Relaxed surfaces of Mn8GeSn3Nb4 (Pm-3m)

Miller indices refer to the conventional cell with roughly a = 6.4 Å. A slab's termination, or an adsorbate's site, needn't be the most stable one. Unless it was free, the lattice is the bulk crystal's, which may come from another functional.

A (110) slab (3 Ge, 24 Mn, 12 Nb and 9 Sn atoms, net moment 69.8 μB), relaxed in r2SCAN with the first 16 atoms held:
48
Lattice="6.3651 0 0 0 9.0016 0 0 0 26.0944" pbc="T T F"
Sn 0 0 11.891
Nb 3.183 0 11.891
Mn 1.547 2.313 11.891
Mn 4.818 2.313 11.891
Ge 0 4.501 11.891
Nb 3.183 4.501 11.891
Mn 1.547 6.689 11.891
Mn 4.818 6.689 11.891
Nb 0 2.25 14.141
Sn 3.183 2.25 14.141
Mn 1.547 4.501 14.079
Mn 4.818 4.501 14.079
Nb 0 6.751 14.141
Sn 3.183 6.751 14.141
Mn 1.547 0 14.204
Mn 4.818 0 14.204
Mn 1.647 2.194 7.29
Mn 4.718 2.194 7.29
Sn 0 4.501 7.262
Mn 1.647 6.808 7.29
Mn 4.718 6.808 7.29
Ge 0 0 7.515
Nb 3.183 0 7.473
Nb 3.183 4.501 7.503
Mn 1.616 0 9.608
Mn 4.749 0 9.608
Nb 0 2.242 9.613
Nb 0 6.76 9.613
Sn 3.183 2.279 9.674
Mn 1.526 4.501 9.67
Mn 4.839 4.501 9.67
Sn 3.183 6.723 9.674
Ge 0 0 16.325
Nb 3.183 0 16.414
Mn 1.551 2.196 16.426
Mn 4.814 2.196 16.426
Sn 0 4.501 16.351
Nb 3.183 4.501 16.399
Mn 1.551 6.806 16.426
Mn 4.814 6.806 16.426
Mn 1.441 0 18.577
Mn 4.924 0 18.577
Nb 0 2.23 18.569
Nb 0 6.772 18.569
Mn 1.505 4.501 18.718
Mn 4.86 4.501 18.718
Sn 3.183 2.226 18.755
Sn 3.183 6.776 18.755

A (100) slab (2 Ge, 16 Mn, 8 Nb and 6 Sn atoms, net moment 46.2 μB), relaxed in r2SCAN with the first 16 atoms held:
32
Lattice="6.3651 0 0 0 6.3651 0 0 0 25.8748" pbc="T T F"
Mn 1.547 1.547 10.484
Mn 4.818 1.547 10.484
Mn 1.547 4.818 10.484
Mn 4.818 4.818 10.484
Nb 0 0 12.12
Sn 3.183 0 12.12
Sn 0 3.183 12.12
Nb 3.183 3.183 12.12
Mn 1.547 1.547 13.755
Mn 4.818 1.547 13.755
Mn 1.547 4.818 13.755
Mn 4.818 4.818 13.755
Ge 0 0 15.302
Nb 3.183 0 15.302
Nb 0 3.183 15.302
Sn 3.183 3.183 15.302
Mn 1.513 1.513 7.343
Mn 4.852 1.513 7.343
Mn 1.513 4.852 7.343
Mn 4.852 4.852 7.343
Ge 0 0 8.95
Nb 3.183 0 8.92
Nb 0 3.183 8.92
Sn 3.183 3.183 8.869
Mn 1.549 1.549 16.889
Mn 4.816 1.549 16.889
Mn 1.549 4.816 16.889
Mn 4.816 4.816 16.889
Nb 0 0 18.379
Nb 3.183 3.183 18.366
Sn 3.183 0 18.546
Sn 0 3.183 18.546

A (210) slab (4 Ge, 32 Mn, 16 Nb and 12 Sn atoms, net moment 93.3 μB), relaxed in r2SCAN with the first 24 atoms held:
64
Lattice="6.3651 0 0 0 14.2328 0 0 0 25.4743" pbc="T T F"
Nb 0 0 10.968
Sn 3.183 0 10.968
Sn 0 7.116 10.968
Nb 3.183 7.116 10.968
Mn 1.547 2.155 11.62
Mn 4.818 2.155 11.62
Mn 1.547 9.31 11.699
Mn 4.818 9.31 11.699
Nb 0 4.27 12.391
Sn 3.183 4.27 12.391
Ge 0 11.386 12.391
Nb 3.183 11.386 12.391
Mn 1.547 13.462 13.083
Mn 4.818 13.462 13.083
Mn 1.547 6.385 13.162
Mn 4.818 6.385 13.162
Sn 0 1.423 13.814
Nb 3.183 1.423 13.814
Nb 0 8.54 13.814
Sn 3.183 8.54 13.814
Mn 1.547 3.617 14.546
Mn 4.818 3.617 14.546
Mn 1.547 10.694 14.467
Mn 4.818 10.694 14.467
Mn 1.641 10.66 7.374
Mn 4.724 10.66 7.374
Mn 1.479 3.44 7.459
Mn 4.886 3.44 7.459
Sn 3.183 5.695 7.999
Sn 0 12.882 8.011
Nb 0 5.574 8.198
Nb 3.183 12.763 8.254
Mn 1.635 0.817 8.749
Mn 4.73 0.817 8.749
Mn 1.484 7.868 8.673
Mn 4.881 7.868 8.673
Nb 3.183 2.867 9.547
Nb 0 9.999 9.548
Ge 0 2.791 9.603
Sn 3.183 9.9 9.574
Mn 1.543 4.946 10.219
Mn 4.822 4.946 10.219
Mn 1.558 12.087 10.298
Mn 4.807 12.087 10.298
Ge 0 5.714 15.151
Nb 3.183 5.709 15.239
Nb 0 12.827 15.226
Sn 3.183 12.781 15.182
Mn 1.656 0.72 15.945
Mn 4.709 0.72 15.945
Mn 1.516 7.801 15.937
Mn 4.849 7.801 15.937
Nb 3.183 9.95 16.638
Nb 0 2.785 16.682
Sn 3.183 2.943 16.748
Sn 0 10.049 16.747
Mn 1.414 5.093 17.323
Mn 4.951 5.093 17.323
Mn 1.681 12.267 17.478
Mn 4.684 12.267 17.478
Ge 0 0.087 17.838
Nb 3.183 0.171 17.959
Nb 0 7.203 17.953
Sn 3.183 7.206 18.079

A (310) slab (6 Ge, 48 Mn, 24 Nb and 18 Sn atoms, net moment 139.7 μB), relaxed in r2SCAN with the first 40 atoms held:
96
Lattice="6.3651 0 0 0 20.1282 0 0 0 28.8139" pbc="T T F"
Mn 1.547 12.021 12.338
Mn 4.818 12.021 12.338
Mn 1.547 2.069 12.394
Mn 4.818 2.069 12.394
Nb 0 7.045 12.366
Sn 3.183 7.045 12.366
Nb 0 17.109 12.366
Sn 3.183 17.109 12.366
Mn 1.547 9.086 13.317
Mn 4.818 9.086 13.317
Ge 0 4.026 13.373
Nb 3.183 4.026 13.373
Sn 0 14.09 13.373
Nb 3.183 14.09 13.373
Mn 1.547 19.094 13.428
Mn 4.818 19.094 13.428
Nb 0 1.006 14.379
Sn 3.183 1.006 14.379
Mn 1.547 5.983 14.351
Mn 4.818 5.983 14.351
Nb 0 11.07 14.379
Sn 3.183 11.07 14.379
Mn 1.547 16.158 14.407
Mn 4.818 16.158 14.407
Mn 1.547 3.047 15.33
Mn 4.818 3.047 15.33
Sn 0 8.051 15.385
Nb 3.183 8.051 15.385
Mn 1.547 13.055 15.441
Mn 4.818 13.055 15.441
Ge 0 18.115 15.385
Nb 3.183 18.115 15.385
Nb 0 5.032 16.392
Sn 3.183 5.032 16.392
Mn 1.547 10.12 16.42
Mn 4.818 10.12 16.42
Nb 0 15.096 16.392
Sn 3.183 15.096 16.392
Mn 1.547 20.072 16.364
Mn 4.818 20.072 16.364
Mn 1.475 16.905 7.411
Mn 4.89 16.905 7.411
Sn 3.183 19.073 8.192
Mn 1.508 14.124 8.327
Mn 4.857 14.124 8.327
Nb 0 18.951 8.405
Mn 1.522 1.005 9.242
Mn 4.844 1.005 9.242
Mn 1.5 10.983 9.369
Mn 4.865 10.983 9.369
Nb 3.183 16.048 9.369
Ge 0 16.041 9.483
Sn 3.183 3.077 10.277
Mn 1.537 8.112 10.335
Mn 4.828 8.112 10.335
Sn 3.183 13.028 10.295
Mn 1.559 18.076 10.314
Mn 4.806 18.076 10.314
Nb 0 2.977 10.442
Nb 0 13.071 10.356
Mn 1.456 5.052 11.348
Mn 4.909 5.052 11.348
Nb 3.183 10.057 11.346
Nb 3.183 20.119 11.342
Ge 0 10.053 11.374
Mn 1.599 15.088 11.353
Mn 4.766 15.088 11.353
Sn 0 20.108 11.383
Nb 3.183 1.994 17.377
Ge 0 12.094 17.356
Nb 3.183 12.1 17.363
Mn 1.552 17.142 17.381
Mn 4.813 17.142 17.381
Sn 0 1.981 17.497
Mn 1.623 7.046 17.451
Mn 4.742 7.046 17.451
Nb 0 19.068 18.279
Nb 0 9.063 18.397
Sn 3.183 9.141 18.375
Mn 1.536 14.074 18.398
Mn 4.829 14.074 18.398
Sn 3.183 19.158 18.449
Mn 1.639 4.063 18.517
Mn 4.726 4.063 18.517
Ge 0 6.138 19.316
Mn 1.541 11.181 19.333
Mn 4.824 11.181 19.333
Nb 3.183 16.105 19.291
Nb 3.183 6.109 19.356
Sn 0 16.139 19.477
Nb 0 13.074 20.324
Sn 3.183 13.203 20.441
Mn 1.66 8.12 20.503
Mn 4.705 8.12 20.503
Nb 3.183 10.249 21.234
Sn 0 10.21 21.44
